Relaxed structures from a DFT study of an adlayer of chd on Ru(10-15)

They can include metastable forms and reference structures, such as a clean host or a free molecule. Learned potentials proposed many of the starting structures, and made any amorphous part.

A slab (C6H8Ru100), relaxed in rev-vdW-DF2 with the first 50 atoms held:
114
Lattice="14.2115 0 0 -6.4626 11.9131 0 0 0 25" pbc="T T F"
Ru 7.378 0.919 6
Ru 6.086 3.301 6
Ru 4.793 5.684 6
Ru 3.501 8.067 6
Ru 2.208 10.449 6
Ru 0.273 0.148 6.134
Ru -1.02 2.53 6.134
Ru -2.312 4.913 6.134
Ru -3.605 7.296 6.134
Ru -4.897 9.678 6.134
Ru 4.793 1.058 6.803
Ru 3.501 3.441 6.803
Ru 2.208 5.824 6.803
Ru 0.916 8.206 6.803
Ru -0.377 10.589 6.803
Ru 11.899 0.287 6.937
Ru 10.607 2.67 6.937
Ru 9.314 5.053 6.937
Ru 8.022 7.435 6.937
Ru 6.729 9.818 6.937
Ru 2.208 1.198 7.607
Ru 0.916 3.581 7.607
Ru -0.377 5.963 7.607
Ru -1.669 8.346 7.607
Ru -2.962 10.729 7.607
Ru 9.314 0.427 7.741
Ru 8.022 2.81 7.741
Ru 6.729 5.192 7.741
Ru 5.437 7.575 7.741
Ru 4.144 9.957 7.741
Ru -0.377 1.338 8.411
Ru -1.669 3.72 8.411
Ru -2.962 6.103 8.411
Ru -4.254 8.485 8.411
Ru -5.547 10.868 8.411
Ru 6.729 0.567 8.544
Ru 5.437 2.949 8.544
Ru 4.144 5.332 8.544
Ru 2.852 7.714 8.544
Ru 1.559 10.097 8.544
Ru 11.25 1.477 9.214
Ru 9.957 3.86 9.214
Ru 8.665 6.242 9.214
Ru 7.372 8.625 9.214
Ru 6.08 11.008 9.214
Ru 4.144 0.706 9.348
Ru 2.852 3.089 9.348
Ru 1.559 5.471 9.348
Ru 0.267 7.854 9.348
Ru -1.026 10.237 9.348
Ru 8.675 1.623 10.014
Ru 7.382 4.006 10.014
Ru 6.089 6.385 10.01
Ru 4.79 8.768 10.005
Ru 3.502 11.153 10.011
Ru 1.568 0.853 10.116
Ru 0.277 3.232 10.118
Ru -1.013 5.617 10.113
Ru -2.309 8 10.119
Ru -3.6 10.378 10.117
Ru 6.077 1.757 10.797
Ru 4.786 4.142 10.797
Ru 3.492 6.522 10.798
Ru 2.202 8.905 10.8
Ru 0.91 11.287 10.798
Ru 13.175 0.977 10.942
Ru 11.874 3.364 10.942
Ru 10.587 5.737 10.94
Ru 9.294 8.133 10.945
Ru 8.012 10.51 10.948
Ru 3.478 1.889 11.647
Ru -1.69 11.417 11.647
Ru 10.587 1.112 11.737
Ru 9.291 3.498 11.747
Ru 2.178 4.268 11.654
Ru 7.998 5.885 11.737
Ru 0.891 6.652 11.651
Ru 6.704 8.266 11.71
Ru -0.405 9.031 11.653
Ru 5.414 10.643 11.718
Ru 0.88 2.036 12.328
Ru -0.42 4.401 12.332
Ru -1.712 6.783 12.331
Ru -2.988 9.165 12.331
Ru -4.256 11.574 12.313
Ru 7.968 1.24 12.473
Ru 6.675 3.623 12.473
Ru 5.382 6.002 12.471
Ru 4.087 8.387 12.473
Ru 2.799 10.771 12.474
Ru 12.575 2.207 13.085
Ru 11.296 4.588 13.092
Ru 10 6.952 13.085
Ru 7.438 11.752 13.143
Ru 5.484 1.432 13.237
Ru 4.192 3.813 13.236
Ru 2.902 6.196 13.236
Ru 1.606 8.584 13.237
Ru 8.744 9.367 13.152
Ru 0.313 10.963 13.237
H 6.162 8.636 14.461
C 8.151 8.997 15.229
C -5.276 10.179 15.247
C -5.902 11.493 15.203
C 6.89 11.605 15.241
H 5.035 10.5 15.29
H 1.194 0.45 15.395
C 6.64 9.035 15.379
H 12.95 0.669 15.544
H -4.215 10.128 15.505
H 8.64 8.073 15.559
C 6.057 10.425 15.696
H 6.351 8.327 16.174
H 5.961 10.526 16.794

A slab (C6H8Ru100), relaxed in rev-vdW-DF2 with the first 50 atoms held:
114
Lattice="14.2115 0 0 -6.4626 11.9131 0 0 0 25" pbc="T T F"
Ru 7.378 0.919 6
Ru 6.086 3.301 6
Ru 4.793 5.684 6
Ru 3.501 8.067 6
Ru 2.208 10.449 6
Ru 0.273 0.148 6.134
Ru -1.02 2.53 6.134
Ru -2.312 4.913 6.134
Ru -3.605 7.296 6.134
Ru -4.897 9.678 6.134
Ru 4.793 1.058 6.803
Ru 3.501 3.441 6.803
Ru 2.208 5.824 6.803
Ru 0.916 8.206 6.803
Ru -0.377 10.589 6.803
Ru 11.899 0.287 6.937
Ru 10.607 2.67 6.937
Ru 9.314 5.053 6.937
Ru 8.022 7.435 6.937
Ru 6.729 9.818 6.937
Ru 2.208 1.198 7.607
Ru 0.916 3.581 7.607
Ru -0.377 5.963 7.607
Ru -1.669 8.346 7.607
Ru -2.962 10.729 7.607
Ru 9.314 0.427 7.741
Ru 8.022 2.81 7.741
Ru 6.729 5.192 7.741
Ru 5.437 7.575 7.741
Ru 4.144 9.957 7.741
Ru -0.377 1.338 8.411
Ru -1.669 3.72 8.411
Ru -2.962 6.103 8.411
Ru -4.254 8.485 8.411
Ru -5.547 10.868 8.411
Ru 6.729 0.567 8.544
Ru 5.437 2.949 8.544
Ru 4.144 5.332 8.544
Ru 2.852 7.714 8.544
Ru 1.559 10.097 8.544
Ru 11.25 1.477 9.214
Ru 9.957 3.86 9.214
Ru 8.665 6.242 9.214
Ru 7.372 8.625 9.214
Ru 6.08 11.008 9.214
Ru 4.144 0.706 9.348
Ru 2.852 3.089 9.348
Ru 1.559 5.471 9.348
Ru 0.267 7.854 9.348
Ru -1.026 10.237 9.348
Ru 8.668 1.624 10.009
Ru 7.384 4.006 10.014
Ru 6.092 6.388 10.014
Ru 4.795 8.764 10.01
Ru 3.499 11.151 10.008
Ru 1.57 0.848 10.118
Ru 0.279 3.232 10.128
Ru -1.014 5.617 10.116
Ru -2.305 7.999 10.11
Ru -3.599 10.384 10.119
Ru 6.079 1.757 10.798
Ru 4.785 4.139 10.798
Ru 3.493 6.524 10.798
Ru 2.2 8.906 10.8
Ru 0.909 11.287 10.8
Ru 13.18 0.975 10.921
Ru 11.88 3.359 10.938
Ru 10.583 5.745 10.943
Ru 9.294 8.12 10.941
Ru 7.999 10.51 10.941
Ru 0.891 6.655 11.649
Ru -1.691 11.415 11.648
Ru 10.583 1.107 11.714
Ru 3.475 1.887 11.654
Ru 9.298 3.497 11.737
Ru 2.184 4.272 11.654
Ru 6.709 8.269 11.738
Ru -0.4 9.035 11.655
Ru 5.407 10.648 11.714
Ru 7.997 5.878 11.75
Ru 0.881 2.038 12.333
Ru -0.417 4.432 12.326
Ru -1.709 6.789 12.328
Ru -3.001 9.167 12.326
Ru -4.273 11.53 12.323
Ru 7.968 1.241 12.474
Ru 6.677 3.623 12.473
Ru 5.384 6.008 12.473
Ru 4.09 8.389 12.475
Ru 2.797 10.771 12.474
Ru 12.558 2.203 13.119
Ru 11.302 4.608 13.087
Ru 10.003 6.973 13.091
Ru 8.733 9.335 13.086
Ru 7.409 11.745 13.135
Ru 5.48 1.434 13.234
Ru 4.198 3.818 13.238
Ru 2.899 6.194 13.236
Ru 1.61 8.581 13.238
Ru 0.317 10.966 13.238
H 1.385 1.999 14.387
C 12.221 1.225 15.112
C 13.105 0.077 15.19
C 0.308 0.25 15.202
H 11.144 1.044 15.157
C 12.747 2.54 15.277
C 0.917 1.633 15.353
H 6.203 11.017 15.432
H 12.035 3.318 15.582
H 0.327 3.701 15.643
H -5.55 11.33 15.572
C -0.071 2.694 15.847
H 1.796 1.585 16.02
H -0.156 2.603 16.949

A slab (C6H8Ru100), relaxed in rev-vdW-DF2 with the first 50 atoms held:
114
Lattice="14.2115 0 0 -6.4626 11.9131 0 0 0 25" pbc="T T F"
Ru 7.378 0.919 6
Ru 6.086 3.301 6
Ru 4.793 5.684 6
Ru 3.501 8.067 6
Ru 2.208 10.449 6
Ru 0.273 0.148 6.134
Ru -1.02 2.53 6.134
Ru -2.312 4.913 6.134
Ru -3.605 7.296 6.134
Ru -4.897 9.678 6.134
Ru 4.793 1.058 6.803
Ru 3.501 3.441 6.803
Ru 2.208 5.824 6.803
Ru 0.916 8.206 6.803
Ru -0.377 10.589 6.803
Ru 11.899 0.287 6.937
Ru 10.607 2.67 6.937
Ru 9.314 5.053 6.937
Ru 8.022 7.435 6.937
Ru 6.729 9.818 6.937
Ru 2.208 1.198 7.607
Ru 0.916 3.581 7.607
Ru -0.377 5.963 7.607
Ru -1.669 8.346 7.607
Ru -2.962 10.729 7.607
Ru 9.314 0.427 7.741
Ru 8.022 2.81 7.741
Ru 6.729 5.192 7.741
Ru 5.437 7.575 7.741
Ru 4.144 9.957 7.741
Ru -0.377 1.338 8.411
Ru -1.669 3.72 8.411
Ru -2.962 6.103 8.411
Ru -4.254 8.485 8.411
Ru -5.547 10.868 8.411
Ru 6.729 0.567 8.544
Ru 5.437 2.949 8.544
Ru 4.144 5.332 8.544
Ru 2.852 7.714 8.544
Ru 1.559 10.097 8.544
Ru 11.25 1.477 9.214
Ru 9.957 3.86 9.214
Ru 8.665 6.242 9.214
Ru 7.372 8.625 9.214
Ru 6.08 11.008 9.214
Ru 4.144 0.706 9.348
Ru 2.852 3.089 9.348
Ru 1.559 5.471 9.348
Ru 0.267 7.854 9.348
Ru -1.026 10.237 9.348
Ru 8.668 1.624 10.009
Ru 7.384 4.007 10.014
Ru 6.092 6.388 10.014
Ru 4.794 8.765 10.01
Ru 3.5 11.15 10.008
Ru 1.57 0.851 10.128
Ru 0.276 3.234 10.118
Ru -1.011 5.616 10.119
Ru -2.306 8.001 10.11
Ru -3.599 10.382 10.116
Ru 6.08 1.757 10.798
Ru 4.785 4.14 10.798
Ru 3.493 6.523 10.798
Ru 2.201 8.906 10.799
Ru 0.909 11.287 10.8
Ru 13.173 0.988 10.921
Ru 11.877 3.356 10.943
Ru 10.582 5.745 10.94
Ru 9.295 8.122 10.943
Ru 8.003 10.51 10.935
Ru 0.892 6.655 11.649
Ru -1.691 11.414 11.648
Ru 10.581 1.11 11.713
Ru 3.478 1.887 11.654
Ru 9.297 3.497 11.739
Ru 2.183 4.269 11.654
Ru 6.709 8.269 11.736
Ru -0.4 9.035 11.655
Ru 5.406 10.65 11.715
Ru 7.996 5.88 11.75
Ru 0.895 2.013 12.333
Ru -0.423 4.432 12.324
Ru -1.71 6.786 12.326
Ru -2.998 9.165 12.329
Ru -4.27 11.535 12.326
Ru 7.968 1.24 12.475
Ru 6.677 3.623 12.473
Ru 5.384 6.008 12.472
Ru 4.091 8.389 12.474
Ru 2.798 10.77 12.473
Ru 12.596 2.192 13.136
Ru 11.293 4.614 13.086
Ru 10.006 6.967 13.091
Ru 8.731 9.345 13.087
Ru 7.397 11.706 13.118
Ru 5.48 1.434 13.235
Ru 4.198 3.818 13.237
Ru 2.899 6.194 13.235
Ru 1.611 8.581 13.238
Ru 0.316 10.965 13.238
H 1.16 2.436 14.377
C 12.848 0.068 15.111
C 12.386 1.441 15.195
C -0.892 2.519 15.196
H 5.635 11.188 15.156
C 0.596 2.254 15.344
C 7.771 11.685 15.274
H 11.336 1.619 15.447
H 1.984 0.613 15.637
H -1.244 3.488 15.561
H 8.019 10.66 15.583
C 0.927 0.844 15.842
H 1.047 3.012 16.007
H 0.805 0.829 16.944

A slab (C6H8Ru100), relaxed in rev-vdW-DF2 with the first 50 atoms held:
114
Lattice="14.2115 0 0 -6.4626 11.9131 0 0 0 25" pbc="T T F"
Ru 7.378 0.919 6
Ru 6.086 3.301 6
Ru 4.793 5.684 6
Ru 3.501 8.067 6
Ru 2.208 10.449 6
Ru 0.273 0.148 6.134
Ru -1.02 2.53 6.134
Ru -2.312 4.913 6.134
Ru -3.605 7.296 6.134
Ru -4.897 9.678 6.134
Ru 4.793 1.058 6.803
Ru 3.501 3.441 6.803
Ru 2.208 5.824 6.803
Ru 0.916 8.206 6.803
Ru -0.377 10.589 6.803
Ru 11.899 0.287 6.937
Ru 10.607 2.67 6.937
Ru 9.314 5.053 6.937
Ru 8.022 7.435 6.937
Ru 6.729 9.818 6.937
Ru 2.208 1.198 7.607
Ru 0.916 3.581 7.607
Ru -0.377 5.963 7.607
Ru -1.669 8.346 7.607
Ru -2.962 10.729 7.607
Ru 9.314 0.427 7.741
Ru 8.022 2.81 7.741
Ru 6.729 5.192 7.741
Ru 5.437 7.575 7.741
Ru 4.144 9.957 7.741
Ru -0.377 1.338 8.411
Ru -1.669 3.72 8.411
Ru -2.962 6.103 8.411
Ru -4.254 8.485 8.411
Ru -5.547 10.868 8.411
Ru 6.729 0.567 8.544
Ru 5.437 2.949 8.544
Ru 4.144 5.332 8.544
Ru 2.852 7.714 8.544
Ru 1.559 10.097 8.544
Ru 11.25 1.477 9.214
Ru 9.957 3.86 9.214
Ru 8.665 6.242 9.214
Ru 7.372 8.625 9.214
Ru 6.08 11.008 9.214
Ru 4.144 0.706 9.348
Ru 2.852 3.089 9.348
Ru 1.559 5.471 9.348
Ru 0.267 7.854 9.348
Ru -1.026 10.237 9.348
Ru 8.675 1.616 10.017
Ru 7.381 4.005 10.035
Ru 6.086 6.388 10.019
Ru 4.796 8.771 10.009
Ru 3.507 11.15 10.01
Ru 1.568 0.85 10.116
Ru 0.274 3.233 10.115
Ru -1.015 5.616 10.115
Ru -2.309 7.997 10.114
Ru -3.602 10.378 10.113
Ru 6.069 1.756 10.794
Ru 4.791 4.131 10.768
Ru 3.489 6.515 10.791
Ru 2.199 8.904 10.795
Ru 0.904 11.288 10.789
Ru 13.171 0.977 10.938
Ru 11.879 3.359 10.935
Ru 10.584 5.741 10.935
Ru 9.293 8.123 10.933
Ru 8.001 10.508 10.934
Ru 3.458 1.89 11.63
Ru -1.699 11.419 11.646
Ru 10.588 1.114 11.742
Ru 9.287 3.49 11.744
Ru 2.178 4.258 11.652
Ru 7.996 5.884 11.744
Ru 0.889 6.646 11.657
Ru 6.701 8.261 11.746
Ru -0.408 9.034 11.655
Ru 5.419 10.646 11.739
Ru 0.874 2.017 12.334
Ru -0.424 4.402 12.335
Ru -1.71 6.786 12.33
Ru -3.009 9.165 12.334
Ru -4.305 11.544 12.328
Ru 7.991 1.221 12.465
Ru 6.692 3.632 12.479
Ru 5.38 6.012 12.468
Ru 4.091 8.385 12.468
Ru 2.801 10.773 12.47
Ru 12.585 2.204 13.085
Ru 11.294 4.584 13.084
Ru 10.002 6.966 13.083
Ru 8.706 9.348 13.083
Ru 7.42 11.732 13.086
Ru 2.884 6.223 13.222
Ru 1.609 8.581 13.229
Ru 0.334 10.931 13.221
Ru 5.462 1.392 13.303
Ru 4.13 3.833 13.312
H 4.022 0.732 14.405
C 5.962 3.074 15.213
H 6.992 3.449 15.229
C 4.897 4.031 15.336
C 5.764 1.67 15.388
C 3.547 3.569 15.413
C 4.362 1.143 15.458
H 2.296 1.805 15.475
H 5.164 5.073 15.523
H 2.787 4.293 15.723
H 6.587 1.076 15.791
C 3.272 2.148 15.854
H 4.312 0.215 16.047
H 3.197 2.148 16.961

A slab (C6H8Ru100), relaxed in rev-vdW-DF2 with the first 50 atoms held:
114
Lattice="14.2115 0 0 -6.4626 11.9131 0 0 0 25" pbc="T T F"
Ru 7.378 0.919 6
Ru 6.086 3.301 6
Ru 4.793 5.684 6
Ru 3.501 8.067 6
Ru 2.208 10.449 6
Ru 0.273 0.148 6.134
Ru -1.02 2.53 6.134
Ru -2.312 4.913 6.134
Ru -3.605 7.296 6.134
Ru -4.897 9.678 6.134
Ru 4.793 1.058 6.803
Ru 3.501 3.441 6.803
Ru 2.208 5.824 6.803
Ru 0.916 8.206 6.803
Ru -0.377 10.589 6.803
Ru 11.899 0.287 6.937
Ru 10.607 2.67 6.937
Ru 9.314 5.053 6.937
Ru 8.022 7.435 6.937
Ru 6.729 9.818 6.937
Ru 2.208 1.198 7.607
Ru 0.916 3.581 7.607
Ru -0.377 5.963 7.607
Ru -1.669 8.346 7.607
Ru -2.962 10.729 7.607
Ru 9.314 0.427 7.741
Ru 8.022 2.81 7.741
Ru 6.729 5.192 7.741
Ru 5.437 7.575 7.741
Ru 4.144 9.957 7.741
Ru -0.377 1.338 8.411
Ru -1.669 3.72 8.411
Ru -2.962 6.103 8.411
Ru -4.254 8.485 8.411
Ru -5.547 10.868 8.411
Ru 6.729 0.567 8.544
Ru 5.437 2.949 8.544
Ru 4.144 5.332 8.544
Ru 2.852 7.714 8.544
Ru 1.559 10.097 8.544
Ru 11.25 1.477 9.214
Ru 9.957 3.86 9.214
Ru 8.665 6.242 9.214
Ru 7.372 8.625 9.214
Ru 6.08 11.008 9.214
Ru 4.144 0.706 9.348
Ru 2.852 3.089 9.348
Ru 1.559 5.471 9.348
Ru 0.267 7.854 9.348
Ru -1.026 10.237 9.348
Ru 8.674 1.621 10.011
Ru 7.376 4.001 10.005
Ru 6.086 6.388 10.009
Ru 4.797 8.771 10.014
Ru 3.505 11.154 10.014
Ru 1.571 0.852 10.113
Ru 0.276 3.235 10.118
Ru -1.015 5.612 10.117
Ru -2.309 8 10.117
Ru -3.6 10.379 10.12
Ru 6.078 1.758 10.8
Ru 4.785 4.14 10.798
Ru 3.495 6.522 10.798
Ru 2.2 8.905 10.797
Ru 0.908 11.29 10.798
Ru 13.171 0.972 10.941
Ru 11.882 3.365 10.94
Ru 10.594 5.751 10.947
Ru 9.299 8.121 10.947
Ru 7.996 10.512 10.94
Ru 0.893 6.653 11.647
Ru -0.399 9.039 11.647
Ru 10.583 1.119 11.737
Ru 3.476 1.886 11.651
Ru 9.29 3.5 11.717
Ru 2.18 4.265 11.653
Ru 7.999 5.877 11.71
Ru 6.709 8.26 11.738
Ru 5.413 10.645 11.747
Ru -1.699 11.416 11.654
Ru 0.872 2.018 12.332
Ru -0.398 4.399 12.327
Ru -1.67 6.805 12.313
Ru -2.999 9.18 12.332
Ru -4.297 11.55 12.331
Ru 7.968 1.243 12.474
Ru 6.673 3.621 12.474
Ru 5.379 6.008 12.472
Ru 4.09 8.388 12.473
Ru 2.797 10.772 12.473
Ru 12.583 2.192 13.085
Ru 11.329 4.595 13.144
Ru 8.694 9.359 13.085
Ru 7.42 11.733 13.092
Ru 5.487 1.43 13.237
Ru 4.191 3.818 13.236
Ru 2.896 6.198 13.236
Ru 10.026 6.981 13.151
Ru 1.607 8.58 13.237
Ru 0.315 10.962 13.236
H 8.029 5.144 14.457
C 10.936 4.229 15.247
C -2.632 5.498 15.199
C -3.426 6.718 15.249
C 9.368 6.664 15.221
H 9.027 3.22 15.318
C 8.614 5.354 15.376
H -1.558 5.585 15.382
H -2.918 7.649 15.515
H 8.831 7.563 15.543
H 11.562 3.379 15.553
C 9.496 4.137 15.709
H 7.855 5.482 16.167
H 9.536 4.019 16.81

A slab (C12H16Ru100), relaxed in rev-vdW-DF2 with the first 50 atoms held:
128
Lattice="14.2115 0 0 -6.4626 11.9131 0 0 0 25" pbc="T T F"
Ru 7.378 0.919 6
Ru 6.086 3.301 6
Ru 4.793 5.684 6
Ru 3.501 8.067 6
Ru 2.208 10.449 6
Ru 0.273 0.148 6.134
Ru -1.02 2.53 6.134
Ru -2.312 4.913 6.134
Ru -3.605 7.296 6.134
Ru -4.897 9.678 6.134
Ru 4.793 1.058 6.803
Ru 3.501 3.441 6.803
Ru 2.208 5.824 6.803
Ru 0.916 8.206 6.803
Ru -0.377 10.589 6.803
Ru 11.899 0.287 6.937
Ru 10.607 2.67 6.937
Ru 9.314 5.053 6.937
Ru 8.022 7.435 6.937
Ru 6.729 9.818 6.937
Ru 2.208 1.198 7.607
Ru 0.916 3.581 7.607
Ru -0.377 5.963 7.607
Ru -1.669 8.346 7.607
Ru -2.962 10.729 7.607
Ru 9.314 0.427 7.741
Ru 8.022 2.81 7.741
Ru 6.729 5.192 7.741
Ru 5.437 7.575 7.741
Ru 4.144 9.957 7.741
Ru -0.377 1.338 8.411
Ru -1.669 3.72 8.411
Ru -2.962 6.103 8.411
Ru -4.254 8.485 8.411
Ru -5.547 10.868 8.411
Ru 6.729 0.567 8.544
Ru 5.437 2.949 8.544
Ru 4.144 5.332 8.544
Ru 2.852 7.714 8.544
Ru 1.559 10.097 8.544
Ru 11.25 1.477 9.214
Ru 9.957 3.86 9.214
Ru 8.665 6.242 9.214
Ru 7.372 8.625 9.214
Ru 6.08 11.008 9.214
Ru 4.144 0.706 9.348
Ru 2.852 3.089 9.348
Ru 1.559 5.471 9.348
Ru 0.267 7.854 9.348
Ru -1.026 10.237 9.348
Ru 8.668 1.622 10.007
Ru 7.379 4.004 10.006
Ru 6.089 6.388 10.011
Ru 4.795 8.765 10.011
Ru 3.501 11.153 10.01
Ru 1.572 0.852 10.127
Ru 0.273 3.238 10.127
Ru -1.011 5.612 10.128
Ru -2.308 7.999 10.112
Ru -3.596 10.383 10.12
Ru 6.083 1.758 10.797
Ru 4.788 4.14 10.799
Ru 3.495 6.522 10.797
Ru 2.203 8.906 10.797
Ru 0.912 11.289 10.798
Ru 13.171 0.985 10.924
Ru 10.594 5.744 10.95
Ru 9.3 8.128 10.945
Ru 8.001 10.51 10.942
Ru 11.876 3.364 10.96
Ru 0.896 6.654 11.646
Ru -0.397 9.037 11.649
Ru -1.692 11.415 11.649
Ru 10.581 1.115 11.713
Ru 3.48 1.887 11.652
Ru 9.295 3.498 11.709
Ru 2.18 4.266 11.655
Ru 7.994 5.882 11.717
Ru 6.706 8.264 11.729
Ru 5.402 10.65 11.718
Ru 0.895 2.01 12.332
Ru -0.416 4.428 12.334
Ru -1.67 6.8 12.311
Ru -2.985 9.186 12.319
Ru -4.268 11.533 12.323
Ru 7.969 1.237 12.473
Ru 6.675 3.622 12.475
Ru 5.382 6.007 12.475
Ru 4.091 8.386 12.475
Ru 2.797 10.768 12.475
Ru 10.024 7.011 13.135
Ru 8.721 9.344 13.087
Ru 7.402 11.7 13.116
Ru 5.484 1.433 13.235
Ru 12.609 2.175 13.151
Ru 4.198 3.822 13.238
Ru 11.286 4.624 13.167
Ru 2.897 6.194 13.236
Ru 1.61 8.581 13.238
Ru 0.316 10.964 13.238
H 1.235 2.361 14.359
H 8.503 4.2 14.409
C 6.513 11.825 15.128
C 12.492 1.277 15.195
C -0.813 2.379 15.199
C 10.5 4.411 15.221
C -3.408 6.895 15.202
C 9.388 7.079 15.212
H 5.782 11.015 15.207
C 7.912 11.568 15.245
C 0.682 2.148 15.327
C 8.99 4.541 15.346
C -2.863 5.547 15.26
H 7.469 6.091 15.302
H 11.437 1.424 15.45
H -2.731 7.731 15.393
H -1.812 5.444 15.548
H 9.035 8.084 15.491
H 8.198 10.547 15.534
H 2.116 0.537 15.56
H -1.175 3.325 15.608
H 10.914 3.471 15.59
C 8.492 5.955 15.689
C 1.06 0.741 15.8
H 1.121 2.908 15.997
H 8.642 3.832 16.117
H 8.426 6.054 16.791
H 0.972 0.711 16.905

A slab (C12H16Ru100), relaxed in rev-vdW-DF2 with the first 50 atoms held:
128
Lattice="14.2115 0 0 -6.4626 11.9131 0 0 0 25" pbc="T T F"
Ru 7.378 0.919 6
Ru 6.086 3.301 6
Ru 4.793 5.684 6
Ru 3.501 8.067 6
Ru 2.208 10.449 6
Ru 0.273 0.148 6.134
Ru -1.02 2.53 6.134
Ru -2.312 4.913 6.134
Ru -3.605 7.296 6.134
Ru -4.897 9.678 6.134
Ru 4.793 1.058 6.803
Ru 3.501 3.441 6.803
Ru 2.208 5.824 6.803
Ru 0.916 8.206 6.803
Ru -0.377 10.589 6.803
Ru 11.899 0.287 6.937
Ru 10.607 2.67 6.937
Ru 9.314 5.053 6.937
Ru 8.022 7.435 6.937
Ru 6.729 9.818 6.937
Ru 2.208 1.198 7.607
Ru 0.916 3.581 7.607
Ru -0.377 5.963 7.607
Ru -1.669 8.346 7.607
Ru -2.962 10.729 7.607
Ru 9.314 0.427 7.741
Ru 8.022 2.81 7.741
Ru 6.729 5.192 7.741
Ru 5.437 7.575 7.741
Ru 4.144 9.957 7.741
Ru -0.377 1.338 8.411
Ru -1.669 3.72 8.411
Ru -2.962 6.103 8.411
Ru -4.254 8.485 8.411
Ru -5.547 10.868 8.411
Ru 6.729 0.567 8.544
Ru 5.437 2.949 8.544
Ru 4.144 5.332 8.544
Ru 2.852 7.714 8.544
Ru 1.559 10.097 8.544
Ru 11.25 1.477 9.214
Ru 9.957 3.86 9.214
Ru 8.665 6.242 9.214
Ru 7.372 8.625 9.214
Ru 6.08 11.008 9.214
Ru 4.144 0.706 9.348
Ru 2.852 3.089 9.348
Ru 1.559 5.471 9.348
Ru 0.267 7.854 9.348
Ru -1.026 10.237 9.348
Ru 8.667 1.626 10.008
Ru 7.385 4.006 10.01
Ru 6.091 6.389 10.018
Ru 4.794 8.767 10.031
Ru 3.498 11.152 10.013
Ru 1.569 0.852 10.129
Ru 0.277 3.231 10.12
Ru -1.014 5.614 10.118
Ru -2.307 8.004 10.113
Ru -3.6 10.38 10.116
Ru 6.081 1.758 10.793
Ru 4.781 4.144 10.791
Ru 3.492 6.518 10.776
Ru 2.197 8.909 10.777
Ru 0.913 11.286 10.791
Ru 13.175 0.988 10.923
Ru 11.879 3.357 10.944
Ru 10.583 5.745 10.941
Ru 9.297 8.121 10.943
Ru 8.003 10.51 10.934
Ru 2.174 4.273 11.644
Ru 0.88 6.644 11.613
Ru 10.58 1.108 11.717
Ru 3.477 1.891 11.657
Ru 9.298 3.498 11.738
Ru 6.706 8.268 11.734
Ru -0.396 9.025 11.651
Ru 5.402 10.654 11.714
Ru -1.691 11.413 11.652
Ru 7.993 5.88 11.753
Ru 0.895 2.01 12.337
Ru -0.422 4.43 12.325
Ru -1.71 6.784 12.325
Ru -3.003 9.165 12.335
Ru -4.266 11.536 12.325
Ru 7.969 1.245 12.472
Ru 6.68 3.625 12.468
Ru 5.405 5.993 12.464
Ru 4.079 8.382 12.485
Ru 2.801 10.797 12.468
Ru 12.598 2.19 13.139
Ru 11.294 4.615 13.087
Ru 10.007 6.966 13.093
Ru 8.729 9.342 13.084
Ru 7.399 11.703 13.118
Ru 5.48 1.44 13.23
Ru 4.208 3.797 13.227
Ru 0.3 10.984 13.226
Ru 2.887 6.141 13.312
Ru 1.51 8.612 13.3
H 1.165 2.452 14.394
H 4.624 8.498 14.411
C 12.862 0.057 15.112
C 12.39 1.427 15.193
C -0.893 2.511 15.199
H 5.653 11.172 15.161
C 3.621 6.723 15.326
C 1.307 7.675 15.293
C 7.787 11.68 15.272
H 11.339 1.599 15.444
C 0.597 2.254 15.354
C 2.21 6.542 15.366
H 0.234 7.473 15.374
C 4.202 8.123 15.403
C 1.807 9.005 15.434
H 1.996 0.619 15.631
H -1.253 3.475 15.568
H 8.043 10.657 15.579
H 1.791 5.573 15.659
H 4.251 5.919 15.714
H 3.598 10.186 15.71
C 0.938 0.842 15.843
H 1.102 9.767 15.786
C 3.224 9.175 15.938
H 1.036 3.006 16.034
H 5.124 8.107 16.01
H 0.821 0.819 16.946
H 3.197 9.09 17.044
